Relaxed surfaces of InGa3S4 (P63/mmc)

Miller indices refer to the conventional cell with roughly a = 7.3 Å, c = 15.8 Å. A slab's termination, or an adsorbate's site, needn't be the most stable one. Unless it was free, the lattice is the bulk crystal's, which may come from another functional.

A (0001) slab (12 Ga, 4 In and 16 S atoms), relaxed in r2SCAN+rVV10:
32
Lattice="7.3193 0 0 -3.6596 6.3387 0 0 0 27.0395" pbc="T T F"
S 0 1.981 7.158
S -1.944 5.348 7.158
S 1.944 5.348 7.158
S 3.66 2.113 7.381
In 0 4.226 8.217
Ga 1.786 1.031 8.33
Ga 5.533 1.031 8.33
Ga 3.66 4.277 8.33
Ga 1.786 1.031 10.798
Ga 5.533 1.031 10.798
Ga 3.66 4.276 10.798
In 0 4.226 10.912
S 3.66 2.113 11.755
S 0 1.983 11.966
S -1.942 5.347 11.966
S 1.942 5.347 11.966
S 1.717 0.991 15.073
S 5.602 0.991 15.073
S 3.66 4.356 15.073
S 0 4.226 15.284
In 3.66 2.113 16.128
Ga 0 2.062 16.241
Ga -1.874 5.308 16.241
Ga 1.874 5.308 16.241
Ga 0 2.062 18.71
Ga -1.874 5.308 18.71
Ga 1.874 5.308 18.71
In 3.66 2.113 18.823
S 0 4.226 19.658
S 1.716 0.991 19.882
S 5.603 0.991 19.882
S 3.66 4.357 19.882
